Relaxed point defects in Cs2SnI2Cl2 (I4/mmm)

Each is one defect in a periodic cell, named by the atoms that it adds and removes. Nearby atoms may have rearranged, and its site needn't be the most stable one. Unless it was free, the lattice is the bulk crystal's, which may come from another functional.

One interstitial H atom (Cl16Cs16HI16Sn8, charge +1), relaxed in r2SCAN+rVV10:
57
Lattice="-11.1109 0 0 0 -11.1109 0 -5.5554 -5.5554 18.8029" pbc="T T T"
Cl -11.043 -8.373 0.047
Cl -5.46 -8.378 0.043
Sn -11.039 -5.631 0.033
Cl -8.29 -5.622 0.04
Sn -5.485 -5.608 0.003
Sn -11.06 -0.071 0.012
Cl -8.287 -0.104 0.047
Sn -5.495 -0.065 0.016
Cs -8.244 -8.413 2.439
Cs -2.74 -8.414 2.421
Cs -8.246 -2.822 2.421
Cs -2.744 -2.807 2.407
I -11.075 -5.594 3.009
I -11.064 -11.2 3.16
I -5.485 -11.185 3.159
I -5.462 -5.592 3.157
I -8.41 -8.292 6.216
I -2.808 -8.279 6.221
I -8.421 -2.801 6.217
I -2.808 -2.797 6.355
Cs -5.641 -11.067 6.93
Cs -11.148 -11.078 6.954
Cs -11.142 -5.568 6.976
Cs -5.632 -5.562 6.958
Sn -2.855 -13.856 9.339
Cl -8.444 -11.106 9.318
Cl -2.848 -11.109 9.311
Cl -5.602 -8.276 9.324
Cl -5.59 -2.755 9.317
Cl -11.168 -13.889 9.439
Cl -11.155 -8.311 9.394
Sn -8.4 -8.314 9.36
Sn -2.83 -8.304 9.372
Cl -8.405 -5.553 9.398
Sn -8.407 -2.775 9.369
Cl -2.828 -5.532 9.458
Cs -5.739 -10.986 11.572
Cs -11.159 -11.073 11.818
Cs -11.124 -5.598 11.826
Cs -5.646 -5.561 11.826
I -8.369 -13.852 12.535
I -13.98 -8.363 12.538
I -8.391 -8.324 12.551
I -14.257 -13.575 12.844
H -4.192 -12.515 14.079
I -5.216 -11.475 15.305
I -11.081 -11.189 15.644
I -11.062 -5.621 15.626
I -5.478 -5.594 15.649
Cs -8.299 -13.989 16.359
Cs -13.805 -8.38 16.363
Cs -8.327 -8.34 16.36
Cs -13.718 -14.064 16.576
Cl -8.268 -11.168 18.728
Cl -16.62 -8.395 18.742
Cl -11.038 -8.376 18.798
Cl -8.289 -5.622 18.798

One interstitial H atom (Cl16Cs16HI16Sn8, charge -1), loosely relaxed in r2SCAN+rVV10:
57
Lattice="-11.1109 0 0 0 -11.1109 0 -5.5554 -5.5554 18.8029" pbc="T T T"
Cl -5.57 -8.31 0.027
Cl -8.314 -5.563 0.03
Sn -0.014 -5.529 0.037
Sn -5.536 -0.014 0.047
Sn -5.538 -5.538 0.074
Cl -2.785 -5.536 0.064
Cl -5.528 -2.783 0.075
Cl -0.307 -8.337 0.28
Cl -8.336 -0.345 0.35
Cs -2.628 -2.631 2.349
Cs -8.44 -8.45 2.378
Cs -2.819 -8.447 2.504
Cs -8.44 -2.856 2.528
I -5.522 -11.162 3.227
I -5.561 -5.582 3.176
I -11.162 -5.542 3.221
I -11.105 -11.107 3.3
I -8.308 -8.298 6.233
I -2.805 -2.797 6.217
I -2.809 -8.308 6.293
I -8.307 -2.805 6.299
Cs -11.105 -11.103 6.961
Cs -5.563 -11.104 6.972
Cs -11.11 -5.558 6.972
Cs -5.556 -5.556 6.965
Sn -2.773 -2.775 9.349
Sn -8.334 -13.889 9.431
Cl -5.552 -13.874 9.399
Cl -8.328 -11.114 9.389
Cl -2.784 -11.11 9.392
Sn -13.889 -8.335 9.426
Cl -11.115 -8.329 9.392
Sn -8.34 -8.339 9.406
Cl -5.557 -8.345 9.411
Cl -13.873 -5.554 9.396
Cl -8.344 -5.557 9.416
Cl -11.108 -2.785 9.391
Cs -5.545 -5.549 11.703
Cs -11.108 -11.11 11.817
Cs -5.561 -11.103 11.857
Cs -11.096 -5.567 11.863
I -13.879 -13.896 12.502
I -8.369 -8.377 12.529
I -8.348 -13.867 12.592
I -13.868 -8.348 12.59
I -5.976 -5.926 15.253
I -5.577 -11.181 15.635
I -11.005 -10.98 15.602
I -11.202 -5.56 15.639
Cs -13.617 -13.585 16.225
Cs -8.344 -13.945 16.45
Cs -8.392 -8.382 16.499
Cs -13.946 -8.321 16.454
H -15.265 -15.357 17.222
Sn -16.362 -16.381 18.231
Cl -8.462 -16.656 18.777
Cl -5.547 -8.457 18.773

One interstitial H atom (Cl16Cs16HI16Sn8, atomic moments summing to 0.7 μB), loosely relaxed in r2SCAN+rVV10:
57
Lattice="-11.1109 0 0 0 -11.1109 0 -5.5554 -5.5554 18.8029" pbc="T T T"
Cs -2.727 -2.725 2.356
Cs -3.015 -8.426 2.485
Cs -8.212 -8.212 2.512
Cs -8.419 -3.021 2.49
I -10.96 -10.958 2.936
I -5.663 -11.237 3.15
I -11.234 -5.663 3.147
I -5.507 -5.518 3.164
I -2.77 -8.354 6.231
I -8.35 -2.773 6.239
I -2.745 -2.744 6.181
I -8.316 -8.315 6.259
Cs -11.09 -11.092 6.925
Cs -5.557 -11.118 6.951
Cs -11.118 -5.558 6.95
Cs -5.536 -5.538 6.955
Sn -2.766 -2.77 9.347
Cl -13.877 -11.109 9.378
Cl -8.33 -11.108 9.39
Cl -11.102 -8.333 9.391
Sn -8.319 -8.325 9.414
Cl -5.548 -8.325 9.382
Sn -2.775 -8.334 9.377
Cl -8.321 -5.553 9.385
Cl -2.775 -5.552 9.372
Cl -11.106 -2.77 9.378
Sn -8.33 -2.781 9.38
Cl -5.549 -2.781 9.372
Cs -11.09 -11.098 11.802
Cs -5.56 -11.121 11.806
Cs -11.112 -5.57 11.809
Cs -5.531 -5.539 11.831
I -13.871 -13.889 12.501
I -8.329 -13.921 12.522
I -13.911 -8.346 12.522
I -8.297 -8.308 12.573
I -5.672 -11.202 15.598
I -11.071 -11.056 15.595
I -11.22 -5.659 15.603
I -5.387 -5.385 15.823
Cs -8.575 -13.967 16.264
Cs -13.769 -13.755 16.264
Cs -13.975 -8.563 16.264
Cs -8.285 -8.281 16.4
Sn -16.145 -16.142 18.783
H -14.881 -14.882 18.786
Cl -11.188 -13.911 18.785
Cl -6.407 -13.894 18.776
Cl -13.917 -11.18 18.786
Sn -11.129 -11.128 18.782
Sn -5.663 -11.094 18.775
Cl -8.392 -11.023 18.771
Cl -5.659 -8.463 18.775
Cl -11.014 -8.387 18.782
Cl -13.891 -6.407 18.787
Sn -11.098 -5.662 18.778
Cl -8.464 -5.658 18.776
